Relaxed structures from a DFT study of interstitial H near the interface of monoclinic HfO2(001) on amorphous SiO2

They can include metastable forms and reference structures, such as a clean host or a free molecule. Learned potentials proposed many of the starting structures, and made any amorphous part.

A periodic cell (HHf100O356Si78, charge +1), relaxed in HSE06:
535
Lattice="11.5873 11.5557 0 -11.3424 11.5557 0 0 0 26.6217" pbc="T T T"
O -0.967 1.834 0.109
O 0.531 4.083 0.054
O 2.881 8.648 0.09
O -3.523 8.839 0.105
O 7.946 8.839 0.111
O -8.011 11.328 0.098
O 3.455 11.328 0.098
O -0.844 13.388 0.109
O 0.651 15.639 0.057
O 3.003 20.203 0.09
O 1.188 6.738 0.218
O 1.308 18.295 0.219
O -5.189 15.712 0.318
O 6.278 15.709 0.314
O -1.83 5.297 0.527
O 0.592 9.309 0.512
O -8.559 13.858 0.519
O 2.906 13.857 0.517
O -1.706 16.855 0.532
O 0.714 20.865 0.514
O -3.886 11.82 0.62
O 7.58 11.821 0.619
Hf -5.774 11.408 0.669
Hf 5.692 11.408 0.672
O -6.006 7.022 0.753
O 5.464 7.025 0.753
Hf 3.556 6.788 0.938
Hf 3.673 18.342 0.94
Hf -1.465 9.017 0.97
Hf -1.34 20.573 0.975
Hf 0.785 2.236 1.222
Hf 0.908 13.792 1.222
Hf -3.708 4.491 1.251
Hf -3.587 16.049 1.254
Hf -2.218 12.35 1.406
Hf 9.247 12.349 1.407
Hf -6.62 14.753 1.393
Hf 4.845 14.752 1.389
Hf 0.129 5.59 1.583
Hf -9.059 10.102 1.552
Hf 2.406 10.101 1.552
Hf 0.251 17.146 1.586
Hf -4.644 8 1.673
Hf 6.824 8 1.68
O 3.617 4.913 1.766
O -10.148 11.874 1.785
O 1.318 11.874 1.784
O -3.033 14.247 1.821
O 8.433 14.245 1.822
O 3.738 16.466 1.764
O -5.615 9.738 1.888
O 5.858 9.74 1.896
O -0.836 7.356 2.009
O -0.712 18.913 2.015
O -1.339 10.696 2.401
O 10.127 10.696 2.405
O -5.874 13.012 2.368
O 5.591 13.01 2.367
O 0.907 3.78 2.545
O -3.723 6.173 2.465
O 1.028 15.336 2.546
O -3.597 17.728 2.474
O -8.184 8.359 2.568
O 3.283 8.358 2.568
O -0.643 1.749 2.743
O -2.849 8.672 2.72
O 8.617 8.672 2.73
O -0.52 13.306 2.742
O 1.666 6.271 2.834
O -7.615 10.965 2.792
O 3.852 10.963 2.792
O -5.039 15.581 2.834
O 6.425 15.579 2.831
O 1.791 17.828 2.834
O -1.144 5.117 3.229
O -7.803 14.414 3.23
O 3.661 14.411 3.227
O -1.018 16.676 3.235
O 1.245 9.739 3.271
O -3.201 12.117 3.285
O 8.26 12.112 3.284
O 1.367 21.295 3.273
O -5.581 7.585 3.488
O 5.883 7.582 3.49
Hf 2.62 4.624 3.695
Hf -1.972 6.971 3.706
Hf -6.631 9.353 3.744
Hf 4.834 9.351 3.746
Hf -11.128 11.559 3.653
Hf 0.336 11.558 3.651
Hf -4.199 13.849 3.687
Hf 7.266 13.849 3.686
Hf 2.743 16.177 3.694
Hf -1.847 18.526 3.715
Hf -7.374 12.614 4.029
Hf 4.092 12.613 4.029
Hf 1.766 7.935 4.128
Hf -2.801 10.304 4.096
Hf 8.665 10.306 4.101
Hf 1.89 19.491 4.129
Hf -0.609 3.357 4.154
Hf -5.152 5.696 4.172
Hf -0.486 14.912 4.156
Hf -5.025 17.251 4.179
O -9.408 12.349 4.416
O 2.058 12.346 4.417
O -2.611 3.038 4.515
O 4.323 5.392 4.489
O -4.812 10.033 4.461
O 6.656 10.021 4.476
O -2.488 14.598 4.515
O 4.441 16.949 4.486
O -0.241 7.561 4.571
O -0.117 19.118 4.577
O -0.923 10.557 5.048
O -5.483 12.878 5.039
O 5.982 12.875 5.041
O 1.302 3.641 5.104
O -3.252 5.934 5.118
O 10.542 10.557 5.053
O 1.426 15.198 5.106
O -3.125 17.491 5.132
O -7.826 8.256 5.162
O 3.64 8.254 5.162
O -0.315 1.469 5.342
O -0.19 13.026 5.339
O 2.068 6.079 5.42
O -2.514 8.387 5.373
O -7.088 10.724 5.353
O 4.381 10.723 5.354
O -4.738 15.34 5.394
O 6.725 15.339 5.388
O 2.187 17.636 5.423
O -2.387 19.942 5.392
O 1.362 8.978 5.92
O -3.186 11.304 5.924
O 8.279 11.314 5.925
O -7.749 13.607 5.904
O 3.716 13.612 5.9
O 1.484 20.532 5.924
O -0.969 4.389 5.958
O -5.511 6.602 6.049
O -0.845 15.943 5.963
O 5.959 6.612 6.054
Hf 1.593 1.742 6.282
Hf -2.984 4.064 6.341
Hf -0.613 8.624 6.338
Hf -5.183 10.966 6.292
Hf 6.284 10.968 6.296
Hf 1.716 13.298 6.28
Hf -2.86 15.614 6.346
Hf -0.486 20.18 6.345
Hf 3.93 6.361 6.374
Hf 4.051 17.922 6.374
Hf -8.359 9.661 6.745
Hf 3.104 9.659 6.741
Hf -1.44 11.977 6.707
Hf 10.028 11.977 6.709
Hf -6.027 14.311 6.715
Hf 5.437 14.317 6.712
Hf 0.771 5.069 6.785
Hf -3.767 7.354 6.787
Hf 0.896 16.624 6.785
Hf -3.641 18.905 6.801
O -9.334 11.449 7.048
O 2.143 11.452 7.049
O 4.369 4.54 7.147
O -4.751 9.13 7.107
O 6.744 9.141 7.14
O -2.374 13.794 7.136
O 9.095 13.795 7.143
O 4.489 16.099 7.149
O -0.149 6.86 7.24
O -0.032 18.413 7.247
O -0.587 10.283 7.644
O 1.65 3.359 7.715
O -5.134 12.611 7.661
O 6.324 12.616 7.668
O 1.768 14.917 7.718
O -0.474 21.839 7.653
O -2.897 5.662 7.769
O -7.47 7.965 7.771
O 4.005 7.965 7.77
O -2.769 17.21 7.793
O -6.682 10.524 7.934
O 4.79 10.521 7.934
O 0.227 12.848 7.949
O 0.099 1.29 7.955
O 2.45 5.921 8.043
O -2.111 8.196 8.034
O -4.322 15.183 8
O 7.143 15.186 7.991
O 2.565 17.479 8.048
O -1.985 19.745 8.067
O 2.007 9.302 8.508
O -2.517 11.639 8.519
O 8.922 11.625 8.524
O -7.064 13.99 8.538
O 4.389 13.993 8.532
O 2.126 20.86 8.513
O -0.313 4.708 8.618
O -0.194 16.265 8.627
O -4.806 7.037 8.68
O 6.655 7.029 8.683
Hf -5.799 8.812 8.938
Hf 5.661 8.802 8.938
Hf -10.378 11.116 8.878
Hf 1.082 11.112 8.869
Hf -3.438 13.424 8.895
Hf 8.035 13.436 8.89
Hf 3.321 4.207 8.97
Hf 3.444 15.773 8.973
Hf -1.234 6.513 9.064
Hf -1.102 18.062 9.068
Hf -6.642 12.156 9.285
Hf 4.803 12.164 9.273
Hf 0.159 2.896 9.371
Hf -4.37 5.214 9.43
Hf 2.484 7.553 9.448
Hf -2.091 9.832 9.355
Hf 9.377 9.839 9.361
Hf 0.289 14.447 9.37
Hf -4.247 16.757 9.438
Hf 2.612 19.116 9.454
O -4.075 9.538 9.731
O -8.638 11.819 9.667
O 2.826 11.805 9.676
O 7.397 9.476 9.812
O -1.829 2.432 9.871
O 0.529 7.101 9.927
O -1.704 13.996 9.869
O -6.242 16.445 9.867
O 5.215 16.444 9.873
O 0.635 18.679 9.936
O -0.213 10.135 10.201
O -0.102 21.686 10.207
O 2.018 3.181 10.306
O -4.757 12.403 10.256
O 6.706 12.373 10.268
O 2.144 14.737 10.31
O -2.509 5.371 10.388
O -7.044 7.739 10.393
O 4.42 7.745 10.394
O -6.328 10.23 10.515
O 5.13 10.242 10.506
O 0.589 12.549 10.545
O -3.992 14.848 10.538
O 7.454 14.838 10.518
O -2.388 16.96 10.456
O 0.464 0.987 10.554
O 2.839 5.6 10.636
O 2.951 17.162 10.638
O -1.772 7.908 10.733
O -1.674 19.457 10.798
O 2.105 8.845 11.108
O -2.497 10.952 11.137
O -7.023 13.181 11.068
O 4.444 13.188 11.06
O 2.231 20.391 11.118
O 8.959 10.946 11.152
O -0.212 3.871 11.252
O -0.09 15.424 11.255
O -4.751 6.116 11.521
Hf 7.026 10.577 11.528
Hf -9.02 12.769 11.526
Hf 2.442 12.762 11.53
O -4.627 17.697 11.521
Hf -2.244 3.635 11.577
Hf 4.705 5.918 11.626
Hf -4.404 10.456 11.604
Hf -2.113 15.132 11.588
Hf 4.831 17.49 11.63
Hf 0.109 8.239 11.716
Hf 0.256 19.811 11.732
Hf -0.708 11.519 11.825
Hf 10.757 11.541 11.844
Hf -5.213 13.753 11.798
Hf 6.243 13.797 11.794
Hf -7.609 9.471 11.906
Hf 3.835 9.461 11.889
Hf 1.555 4.593 12.032
Hf 1.687 16.14 12.027
O -8.447 11.142 12.344
Hf -2.831 18.436 12.317
Hf -3.056 7.031 12.395
O -3.947 8.757 12.376
O 3.074 11.157 12.366
O 7.5 8.77 12.484
O -6.325 15.416 12.492
O 5.124 15.413 12.512
O 1.473 6.873 12.571
O 1.587 18.421 12.584
O -0.453 9.829 12.709
O -0.335 21.395 12.715
O 2.547 2.894 12.845
O -1.701 13.207 12.795
O 9.751 13.211 12.795
O 2.662 14.439 12.845
O -4.133 12.228 12.877
O 7.318 12.261 12.863
O -7.458 7.704 12.999
O 4.012 7.716 13.004
O -3.712 14.626 13.043
O 7.735 14.651 13.036
O -2.11 4.945 13.08
O -6.011 10.513 13.087
O 5.515 10.487 13.084
O 0.829 12.189 13.131
O -2 16.527 13.073
O -0.976 7.068 13.178
O -10.659 12.205 13.161
O -0.831 18.606 13.205
O 3.296 5.393 13.268
O 3.407 16.941 13.274
H 7.149 8.754 13.382
Si -7.341 14.666 13.544
Si 2.722 6.882 13.592
O 4.896 13.144 13.6
O -6.554 13.16 13.596
Si 8.366 13.287 13.644
Si 4.11 14.65 13.556
Si 2.844 18.433 13.597
O 0.476 4.78 13.651
Si -3.091 13.254 13.651
O 0.596 16.296 13.651
Si -0.877 5.578 13.94
Si -0.735 17.112 13.95
Si -6.309 11.613 14.238
Si 5.168 11.599 14.227
O 1.612 9.805 14.257
O -3.302 18.529 14.303
O 1.721 21.373 14.271
O -3.38 6.932 14.369
Si -10.643 11.276 14.476
Si 0.843 11.268 14.454
O 2.31 7.398 15.069
O -0.657 11.018 15.058
O 3.955 11.002 15.067
O 10.782 11.008 15.068
O -7.549 11.072 15.073
O -7.446 15.07 15.057
O 3.991 15.051 15.068
O 2.431 18.96 15.07
O -3.138 13.23 15.27
O 8.313 13.254 15.263
O -5.203 11.808 15.383
O 6.276 11.804 15.37
O -1.059 5.368 15.535
Si 1.619 8.791 15.537
O 8.979 9.076 15.536
O -0.943 16.882 15.535
Si 1.744 20.354 15.544
O -2.489 9.111 15.56
O -9.838 11.956 15.726
O 1.673 11.959 15.681
Si -3.224 7.664 15.78
Si -3.107 19.189 15.752
O 0.076 8.643 15.958
Si -1.1 9.774 16.013
O 0.201 20.197 15.972
Si -0.988 21.312 16.015
Si -4.449 12.94 16.237
Si 7.008 12.946 16.232
Si -8.565 11.131 16.309
Si 2.922 11.114 16.289
O -4.681 7.857 16.423
O 6.78 7.855 16.397
O -5.334 14.298 16.427
O 6.106 14.289 16.431
Si -6.728 15.14 16.489
Si 4.714 15.134 16.498
O -8.998 9.599 16.679
O 2.459 9.596 16.675
O 4.783 5.161 16.77
O 4.884 16.711 16.77
O -2.319 18.396 16.946
O -2.416 6.891 16.981
Si -1.2 5.836 17.074
Si -1.088 17.36 17.074
O -1.217 10.33 17.506
O 10.201 10.293 17.51
O 3.555 11.883 17.543
O -7.796 14.527 17.518
O 3.646 14.526 17.531
O 0.172 6.542 17.559
O -6.885 7.707 17.645
O -7.932 11.885 17.572
O 0.271 18.087 17.554
O 4.593 7.705 17.65
O -4.137 12.331 17.697
O 7.325 12.332 17.689
Si -5.378 8.315 17.787
Si 6.104 8.307 17.78
Si 4.213 6.148 17.927
O -5.149 9.902 17.874
O 6.348 9.891 17.869
Si 4.322 17.707 17.924
O 2.636 5.995 18.128
O 2.743 17.559 18.119
O -1.443 4.673 18.217
O -1.327 16.209 18.224
Si 3.199 13.235 18.373
Si -8.258 13.255 18.38
O 1.512 1.729 18.702
Si -4.431 11.08 18.716
Si 7.038 11.085 18.715
O 1.625 13.229 18.691
Si 1.211 6.357 18.773
Si 1.319 17.917 18.766
Si -1.398 10.58 19.076
Si 10.063 10.59 19.076
O 4.993 5.655 19.25
O -4.812 7.693 19.186
O 6.68 7.675 19.169
O 5.099 17.216 19.248
O -2.995 10.683 19.366
O 8.471 10.715 19.386
O 10.881 11.932 19.413
O -0.606 11.925 19.463
O 1.33 7.708 19.629
O 1.428 19.273 19.614
Si -0.751 4.374 19.686
O 0.66 5.169 19.718
O -7.356 13.288 19.7
O 4.092 13.268 19.697
Si -0.623 15.92 19.693
O 0.779 16.73 19.717
Si 0.391 1.469 19.845
O -0.712 9.376 19.919
O -5.509 11.39 19.873
O 5.945 11.382 19.861
Si 0.516 13.007 19.855
O -0.598 20.952 19.934
O -0.448 2.828 19.995
Si 6.158 6.424 20.049
O -0.302 14.38 19.997
Si -5.324 6.43 20.052
O -4.087 5.449 20.318
O -3.949 16.998 20.322
Si 0.73 8.908 20.497
O -9.641 10.114 20.454
O 1.824 10.113 20.457
Si 0.846 20.471 20.498
Si -6.518 12.34 20.692
Si 4.944 12.332 20.689
O -1.672 4.862 20.924
O -1.541 16.404 20.934
O -10.158 12.545 21.195
O 1.32 12.544 21.204
Si -3.139 5.009 21.549
O -6.005 6.821 21.477
O 5.476 6.822 21.473
O -5.505 13.266 21.527
O 5.959 13.267 21.511
Si -9.265 11.229 21.582
Si 2.206 11.223 21.588
O -7.662 11.541 21.551
O 3.81 11.531 21.559
Si -3.008 16.559 21.558
O 5.35 15.749 21.986
O -6.106 15.753 21.987
O 0.551 8.47 22.05
O 7.872 15.145 22.142
O 0.675 20.027 22.05
O -3.587 15.142 22.152
Si -5.089 14.555 22.379
Si 6.372 14.553 22.37
Si 5.041 5.703 22.559
Si 5.156 17.254 22.561
O -3.172 6.186 22.684
O -3.041 17.739 22.69
O -9.747 10.6 23.018
O 1.722 10.594 23.023
O 3.548 5.825 23.098
O 3.664 17.375 23.102
Si 0.751 9.322 23.408
Si 0.873 20.881 23.407
O -5.465 5.839 23.849
O -5.339 17.4 23.849
O -5.28 14.035 23.909
O 6.181 14.028 23.899
Si -4.07 6.605 23.982
O -0.682 9.805 23.953
Si -3.942 18.161 23.986
O -0.561 21.362 23.953
O -4.344 8.168 24.248
O 7.13 8.168 24.252
O -1.202 12.248 24.334
O 10.264 12.25 24.336
O -0.221 2.979 24.42
O 1.709 4.68 24.361
O -0.105 14.535 24.422
O 1.83 16.226 24.365
O -3.178 10.408 24.493
O 8.287 10.411 24.499
Si 3.22 5.175 24.552
O 1.337 8.398 24.597
O -7.81 12.988 24.593
O 3.654 12.985 24.592
Si 3.34 16.725 24.557
O 1.459 19.959 24.597
O -0.754 5.493 24.761
Si -1.652 10.759 24.8
Si 9.815 10.761 24.803
O -0.631 17.05 24.765
Si -6.535 13.989 24.902
Si 4.931 13.985 24.898
O -7.204 15.446 24.931
O 4.263 15.442 24.933
Si 0.335 4.354 25.065
Si 0.455 15.908 25.068
Si -0.366 1.609 25.212
Si -0.245 13.162 25.211
O -3.318 6.027 25.3
Si -4.185 9.411 25.288
Si 7.284 9.41 25.294
O -3.194 17.581 25.305
O 3.451 6.219 25.704
O -5.513 10.198 25.713
O 5.953 10.193 25.719
O -10.209 12.634 25.686
O 1.256 12.633 25.685
O 3.569 17.77 25.707
Si -1.781 6.207 25.775
Si -1.657 17.764 25.78
O -1.319 7.711 26.015
Si -8.572 12.654 25.985
Si 2.892 12.653 25.985
O -1.195 19.268 26.019
Si 1.383 8.215 26.194
Si 1.505 19.772 26.194
O -1.491 10.759 26.418
O 9.977 10.76 26.421
O -6.134 13.388 26.374
O 5.333 13.384 26.371
